Relaxed structures: Amm2 KNbO3(010) on Fd-3m Si(100)

2 cells of KNbO3(010) on 3 of Si(100), with [100] along [011]; the film is strained by +1.0% and −3.2% in the plane and +1.8% along its normal. The learned potential PET-MAD placed the film on the substrate, for up to three pairs of terminations. DFT then relaxed up to 6 Å on each side of the interface, with the rest of the substrate held and the rest of the film rigid, and the same atoms of each slab alone.

The interface (6 H, 14 K, 14 Nb, 42 O and 51 Si atoms), relaxed in r2SCAN+rVV10:
127
Lattice="3.8403 0 0 0 11.5209 0 0 0 57.6" pbc="T T F"
H 1.923 1.66 6.559
H 1.923 5.5 6.559
H 1.923 9.34 6.559
H 1.915 3.691 7.709
H 1.915 7.531 7.709
H 1.915 11.371 7.709
Si 1.92 2.223 7.933
Si 1.92 6.063 7.933
Si 1.92 9.904 7.933
Si 3.839 1.896 9.224
Si 3.839 5.736 9.224
Si 3.839 9.576 9.224
Si 0 3.818 10.58
Si 0 7.658 10.58
Si 0 11.498 10.58
Si 1.92 0.002 11.936
Si 1.92 3.842 11.936
Si 1.92 7.683 11.936
Si 1.92 1.92 13.291
Si 1.92 5.76 13.291
Si 1.92 9.601 13.291
Si 0 1.92 14.649
Si 0 5.76 14.649
Si 0 9.601 14.649
Si 0 0 16.006
Si 0 3.84 16.006
Si 0 7.681 16.006
Si 1.92 0 17.364
Si 1.92 3.84 17.364
Si 1.92 7.681 17.364
Si 1.92 1.92 18.722
Si 1.92 5.76 18.722
Si 1.92 9.601 18.722
Si 0 1.92 20.079
Si 0 5.76 20.079
Si 0 9.601 20.079
Si 0 0 21.437
Si 0 3.84 21.437
Si 0 7.681 21.437
Si 1.92 0 22.795
Si 1.92 3.84 22.795
Si 1.92 7.681 22.795
Si 1.92 1.92 24.153
Si 1.92 5.76 24.153
Si 1.92 9.601 24.153
Si 0 1.925 25.465
Si 0 5.773 25.532
Si 0 9.579 25.555
Si 3.84 0.041 26.839
Si 0 3.818 26.833
Si 3.84 7.652 26.99
Si 1.92 0.218 28.201
Si 1.92 3.671 28.185
Si 1.92 7.611 28.443
Si 1.922 9.753 29.35
Si 1.922 5.523 29.538
Si 1.921 1.968 29.771
O 1.922 10.072 30.95
O 1.922 5.174 31.131
K 0.002 0.567 32.201
O 0.002 3.395 32.265
O 0.002 8.972 32.432
K 0.002 6.339 32.47
Nb 1.922 3.576 32.553
Nb 1.922 9.262 32.732
O 1.922 2.051 33.784
O 1.922 4.853 33.878
O 1.922 7.737 33.894
O 1.922 10.669 33.863
O 0.002 0.547 35.188
O 0.002 6.259 35.266
Nb 1.922 0.784 35.367
K 0.002 3.551 35.358
Nb 1.923 6.47 35.441
K 0.002 9.324 35.449
O 1.922 2.084 36.691
O 1.922 7.816 36.732
O 1.922 4.971 36.822
O 1.922 10.745 36.811
K 0.001 0.7 38.237
O 0.002 3.377 38.235
Nb 1.922 3.707 38.237
K 0.001 6.461 38.237
O 0.002 9.137 38.235
Nb 1.922 9.468 38.237
O 1.922 2.024 39.717
O 1.922 4.898 39.654
O 1.922 7.785 39.717
O 1.922 10.659 39.654
O 0.002 0.497 41.129
Nb 1.922 0.827 41.131
K 0.001 3.58 41.131
O 0.002 6.257 41.129
Nb 1.922 6.588 41.131
K 0.001 9.341 41.131
O 1.922 2.018 42.549
O 1.922 7.778 42.549
O 1.922 4.904 42.611
O 1.922 10.665 42.611
K 0.001 0.7 44.025
O 0.002 3.377 44.023
Nb 1.922 3.707 44.025
K 0.001 6.461 44.025
O 0.002 9.137 44.023
Nb 1.922 9.468 44.025
O 1.922 4.898 45.443
O 1.922 10.659 45.443
O 1.922 2.024 45.506
O 1.922 7.785 45.506
O 0.002 0.5 46.887
Nb 1.92 0.81 46.922
K 0.001 3.557 46.871
O 0.002 6.261 46.887
Nb 1.92 6.57 46.922
K 0.001 9.317 46.871
O 1.922 4.884 48.294
O 1.922 10.644 48.294
O 1.922 1.935 48.399
O 1.922 7.696 48.399
Nb 1.922 3.744 49.721
Nb 1.922 9.504 49.721
O 0.003 3.249 49.871
O 0.003 9.01 49.871
K 0.004 0.678 50.078
K 0.004 6.439 50.078
O 1.924 4.895 51.059
O 1.924 10.656 51.059

The strained slab of Amm2 KNbO3(010) alone (14 K, 14 Nb and 42 O atoms), relaxed in r2SCAN+rVV10:
70
Lattice="3.8403 0 0 0 11.5209 0 0 0 33.6" pbc="T T F"
O 1.921 4.908 6.879
O 1.921 10.668 6.879
K 0.001 0.671 7.86
K 0.001 6.432 7.86
O 0.001 3.246 8.04
O 0.001 9.006 8.04
Nb 1.922 3.749 8.208
Nb 1.922 9.509 8.208
O 1.921 1.925 9.513
O 1.921 7.685 9.513
O 1.921 4.875 9.648
O 1.921 10.636 9.648
O 0.001 0.501 11.041
Nb 1.921 0.815 11.004
O 0.001 6.262 11.041
Nb 1.921 6.575 11.004
K 0.001 3.577 11.06
K 0.001 9.337 11.06
O 1.921 2.073 12.382
O 1.921 7.833 12.382
O 1.921 4.941 12.52
O 1.921 10.701 12.52
K 0.001 0.7 13.907
O 0.001 3.377 13.904
Nb 1.921 3.707 13.907
K 0.001 6.461 13.907
O 0.001 9.137 13.904
Nb 1.921 9.468 13.907
O 1.921 4.898 15.324
O 1.921 10.659 15.324
O 1.921 2.024 15.387
O 1.921 7.785 15.387
O 0.001 0.497 16.799
Nb 1.921 0.827 16.801
K 0.001 3.58 16.801
O 0.001 6.257 16.799
Nb 1.921 6.587 16.801
K 0.001 9.341 16.801
O 1.921 2.018 18.218
O 1.921 7.778 18.218
O 1.921 4.904 18.281
O 1.921 10.665 18.281
K 0.001 0.7 19.695
O 0.001 3.377 19.693
Nb 1.921 3.707 19.695
K 0.001 6.461 19.695
O 0.001 9.137 19.693
Nb 1.921 9.468 19.695
O 1.921 4.898 21.113
O 1.921 10.659 21.113
O 1.921 2.024 21.175
O 1.921 7.785 21.175
K 0 3.557 22.541
K 0 9.317 22.541
O 0.001 0.5 22.557
Nb 1.92 0.81 22.591
O 0.001 6.261 22.557
Nb 1.92 6.57 22.591
O 1.921 4.884 23.963
O 1.921 10.644 23.963
O 1.921 1.935 24.069
O 1.921 7.695 24.069
Nb 1.921 3.744 25.39
Nb 1.921 9.504 25.39
O 0.002 3.249 25.541
O 0.002 9.01 25.541
K 0.003 0.678 25.748
K 0.003 6.439 25.748
O 1.923 4.895 26.728
O 1.923 10.655 26.728
